Relaxed point defects in SrPbTaYO6 (R3)

Each is one defect in a periodic cell, named by the atoms that it adds and removes. Nearby atoms may have rearranged, and its site needn't be the most stable one. Unless it was free, the lattice is the bulk crystal's, which may come from another functional.

N in place of one O atom (NO35Pb6Sr6Ta6Y6, charge -1), loosely relaxed in r2SCAN:
60
Lattice="0 3.4154 9.5191 0 10.2463 0 -8.8736 5.1232 0" pbc="T T T"
O -6.274 11.906 0.905
O -0.333 1.618 1.017
O -4.199 3.986 0.963
O -7.295 4.587 0.979
O -1.383 4.605 1.004
O -3.331 6.732 1.02
O -1.241 9.108 0.991
O -7.206 9.19 0.983
O -4.341 9.733 1
Pb -5.864 6.692 1.54
Pb -2.947 11.935 1.464
Pb -8.853 11.95 1.464
Y -0.001 3.412 2.382
Y -2.961 8.545 2.393
Y -5.902 13.62 2.362
O -1.885 2.859 3.407
N -5.51 5.323 3.438
O -1.541 7.211 3.421
O -8.455 10.437 3.434
O -2.463 10.442 3.412
O -4.497 12.253 3.402
O -7.78 13.07 3.398
O -7.496 7.314 3.535
O -4.768 8.038 3.524
Sr -2.935 5.12 3.665
Sr -5.957 10.193 3.73
Sr -8.811 15.372 3.659
Ta -5.881 6.756 4.702
Ta -0.008 6.842 4.738
Ta -2.951 11.948 4.727
O -0.323 8.505 5.704
O -1.367 11.437 5.736
O -3.306 13.603 5.715
O -1.259 5.759 5.755
O -6.309 8.533 5.785
O -4.188 10.855 5.773
O -7.311 11.45 5.775
O -4.33 6.398 5.87
O -7.137 16.021 5.868
Pb -8.72 8.51 6.168
Pb -3.008 8.515 6.211
Pb -5.911 13.696 6.201
Y -2.936 5.113 7.146
Y -0.02 10.244 7.143
Y -5.92 10.247 7.161
O -2.477 7.027 8.182
O -4.486 8.906 8.176
O -7.8 9.69 8.188
O -1.865 9.707 8.224
O -5.472 12.157 8.177
O -7.459 14.025 8.157
O -4.812 14.785 8.16
O -8.447 17.281 8.165
Sr -5.922 6.806 8.332
O -1.575 14.047 8.252
Sr -8.857 11.951 8.437
Sr -2.969 11.962 8.435
Ta -2.954 8.527 9.49
Ta -5.928 13.647 9.49
Ta -0.014 13.655 9.487

N in place of one O atom (NO35Pb6Sr6Ta6Y6, charge +1), loosely relaxed in r2SCAN:
60
Lattice="0 3.4154 9.5191 0 10.2463 0 -8.8736 5.1232 0" pbc="T T T"
Ta -5.895 10.244 0.015
N -8.575 6.904 0.438
O -1.329 4.623 0.941
O -4.22 9.759 0.938
O -6.056 11.942 0.944
O -7.243 14.709 0.909
O -3.222 6.801 0.953
O -4.112 4.026 1.112
O -1.191 9.275 1.158
O -6.996 9.289 1.266
Pb -6.089 6.803 1.442
Pb -0.03 6.761 1.529
Pb -3.103 11.962 1.46
Y -8.873 8.506 2.272
Y -3.026 8.521 2.404
Y -5.934 13.666 2.393
O -1.812 2.75 3.404
O -1.539 7.211 3.409
O -8.541 10.372 3.429
O -4.482 12.264 3.389
O -5.498 5.295 3.464
O -7.534 7.166 3.454
O -4.865 7.979 3.476
O -2.562 10.353 3.548
O -7.754 13.019 3.468
Sr -2.958 5.072 3.641
Sr -6.019 10.204 3.67
Sr -0.042 10.162 3.75
Ta -5.933 6.815 4.744
Ta -0.034 6.808 4.747
Ta -2.996 11.906 4.73
O -3.293 13.612 5.663
O -7.181 15.909 5.746
O -1.306 5.735 5.752
O -4.388 6.301 5.812
O -6.321 8.444 5.801
O -0.35 8.438 5.796
O -7.391 11.351 5.819
O -1.368 11.478 5.79
O -4.23 10.907 5.88
Pb -0.118 3.3 6.004
Pb -3.027 8.519 6.24
Pb -5.886 13.699 6.241
Y -2.933 5.079 7.139
Y -5.991 10.246 7.183
Y -8.853 15.404 7.161
O -8.281 17.382 8.04
O -1.481 13.923 8.125
O -4.779 14.72 8.132
O -2.636 7.01 8.185
Sr -0.134 7.037 8.196
O -4.525 8.961 8.24
O -1.832 9.635 8.168
O -5.552 12.126 8.24
O -7.447 14.109 8.276
Sr -5.808 6.764 8.404
Sr -3.07 11.896 8.377
O -7.779 10.059 8.677
Ta -2.973 8.564 9.512
Ta -0.012 13.507 9.463

N in place of one O atom (NO35Pb6Sr6Ta6Y6, charge +3, atomic moments summing to 1.5 μB), loosely relaxed in r2SCAN:
60
Lattice="0 3.4154 9.5191 0 10.2463 0 -8.8736 5.1232 0" pbc="T T T"
Ta -5.919 10.258 0.027
O -3.337 6.83 0.924
O -7.264 14.676 0.931
O -4.202 4.058 1.007
O -7.168 9.118 1.014
O -1.17 9.11 1.023
O -1.451 4.718 1.137
O -4.331 9.778 1.115
O -6.168 11.868 1.085
Pb -5.746 6.803 1.217
N -0.151 1.424 1.387
Pb -3.116 11.868 1.45
Pb -8.846 12.167 1.443
O -8.171 6.7 2.324
Y -0.052 3.761 2.368
Y -2.985 8.5 2.39
Y -5.933 13.729 2.432
O -5.551 5.416 3.427
O -1.497 7.208 3.427
O -4.972 7.947 3.356
O -4.338 12.5 3.368
O -2.623 10.437 3.479
O -7.743 13.021 3.499
Sr -5.769 10.326 3.607
O -1.6 2.897 3.709
Sr -2.986 5.061 3.663
O -8.265 10.356 3.688
Sr -0.183 9.991 3.761
Ta -5.809 6.83 4.806
Ta -8.868 11.909 4.787
Ta -2.955 11.986 4.772
O -7.472 16.278 5.36
O -6.347 8.564 5.557
O -1.305 5.679 5.713
O -0.415 8.443 5.811
O -4.328 11.008 5.765
O -3.322 13.632 5.789
Pb -0.105 3.331 5.884
O -1.492 11.414 5.909
O -4.462 6.314 5.967
O -7.417 11.557 6.038
Pb -2.878 8.607 6.286
Pb -5.8 13.518 6.296
Y -5.983 10.183 7.121
Y -8.822 15.362 7.08
Y -2.882 5.103 7.212
O -8.254 17.231 8.078
O -2.479 7.052 8.215
O -4.495 8.947 8.204
O -1.788 9.67 8.205
O -5.502 12.113 8.238
O -1.47 14.018 8.25
O -7.358 14.17 8.212
Sr -8.774 12.06 8.264
O -4.674 14.721 8.32
Sr -2.981 11.936 8.369
Sr -5.755 6.734 8.532
O -7.723 9.788 8.489
Ta -8.751 18.584 9.281
Ta -2.955 8.554 9.485

N in place of one O atom (NO35Pb6Sr6Ta6Y6, atomic moments summing to 0.7 μB), loosely relaxed in r2SCAN:
60
Lattice="0 3.4154 9.5191 0 10.2463 0 -8.8736 5.1232 0" pbc="T T T"
O -1.275 9.038 0.911
N -0.486 1.613 1.021
O -4.172 3.973 0.989
O -7.338 4.616 1.028
O -1.375 4.656 1.027
O -3.344 6.748 0.99
O -7.143 9.153 1.016
O -4.303 9.788 0.997
O -6.276 11.908 0.951
Pb -5.89 6.841 1.462
Pb -8.854 11.957 1.454
Pb -2.864 11.961 1.524
Y 0.001 3.459 2.418
Y -2.951 8.541 2.368
Y -5.901 13.649 2.369
O -5.472 5.319 3.398
O -7.446 7.222 3.418
O -1.521 7.22 3.41
O -4.811 7.973 3.411
O -8.403 10.462 3.44
O -2.484 10.452 3.401
O -4.472 12.307 3.394
O -7.744 13.096 3.447
O -1.871 2.892 3.461
Sr -8.846 15.368 3.642
Sr -2.959 5.153 3.655
Sr -5.901 10.241 3.67
Ta -5.91 6.829 4.727
Ta -8.869 11.959 4.74
Ta -2.954 11.963 4.75
O -1.256 5.729 5.741
O -4.325 6.308 5.741
O -6.235 8.468 5.736
O -0.355 8.476 5.734
O -4.206 10.849 5.75
O -7.149 15.963 5.738
O -7.308 11.441 5.796
O -1.38 11.44 5.76
O -3.326 13.584 5.752
Pb -8.859 8.517 6.23
Pb -2.945 8.532 6.228
Pb -5.915 13.655 6.23
Y -2.954 5.121 7.14
Y -8.87 15.354 7.131
Y -5.916 10.241 7.151
O -1.528 13.99 8.127
O -8.394 17.245 8.127
O -2.494 7.025 8.179
O -4.492 8.907 8.189
O -7.764 9.666 8.219
O -1.86 9.678 8.191
O -5.472 12.137 8.205
O -7.442 14.03 8.178
O -4.823 14.803 8.166
Sr -5.909 6.822 8.407
Sr -8.859 11.948 8.422
Sr -2.964 11.941 8.405
Ta -2.951 8.535 9.498
Ta -0.027 13.618 9.477
Ta -5.905 13.677 9.498

N in place of one O atom (NO35Pb6Sr6Ta6Y6, charge +2, atomic moments summing to 0.7 μB), loosely relaxed in r2SCAN:
60
Lattice="0 3.4154 9.5191 0 10.2463 0 -8.8736 5.1232 0" pbc="T T T"
N -8.696 6.879 0.319
O -1.361 8.917 0.857
O -6.127 11.98 0.907
O -4.233 4 0.963
O -3.368 6.744 1.025
O -1.424 4.628 1.067
O -4.282 9.84 1.058
O -7.061 9.3 1.202
O -7.596 14.875 1.332
Pb -3.148 11.91 1.414
Pb -0.01 6.713 1.488
Pb -5.873 6.82 1.523
Y -8.863 8.513 2.27
Y -2.985 8.535 2.41
Y -5.94 13.688 2.356
O -4.399 12.335 3.316
O -5.459 5.323 3.449
O -1.472 7.239 3.386
O -7.526 7.201 3.458
O -4.843 7.976 3.454
O -8.495 10.292 3.532
O -2.45 10.432 3.451
O -1.675 2.85 3.628
Sr -2.929 5.09 3.611
Sr -5.962 10.241 3.603
O -7.632 12.91 3.567
Sr -8.788 15.258 3.721
Ta -2.966 11.915 4.729
Ta -5.935 6.836 4.757
Ta -0.017 6.813 4.752
Pb -0.135 3.418 5.702
O -1.347 5.664 5.662
O -3.355 13.594 5.696
O -7.179 15.911 5.713
O -0.385 8.424 5.816
O -6.331 8.479 5.754
O -4.313 10.912 5.765
O -4.419 6.348 5.881
O -1.454 11.465 5.892
O -7.509 11.356 5.997
Pb -2.996 8.516 6.231
Pb -5.835 13.668 6.224
Y -2.894 5.072 7.131
Y -8.845 15.449 7.14
Y -5.976 10.252 7.154
Sr -0.078 7.109 8.135
O -2.592 7.029 8.164
O -4.492 8.991 8.188
O -1.471 13.964 8.185
O -7.423 14.144 8.243
O -4.716 14.689 8.163
O -8.145 17.299 8.19
Sr -5.69 6.728 8.302
O -1.781 9.641 8.259
O -5.546 12.113 8.274
Sr -3.062 11.905 8.361
O -7.816 10.03 8.795
Ta -0.079 13.352 9.444
Ta -2.981 8.564 9.504
Ta -5.921 13.681 9.506
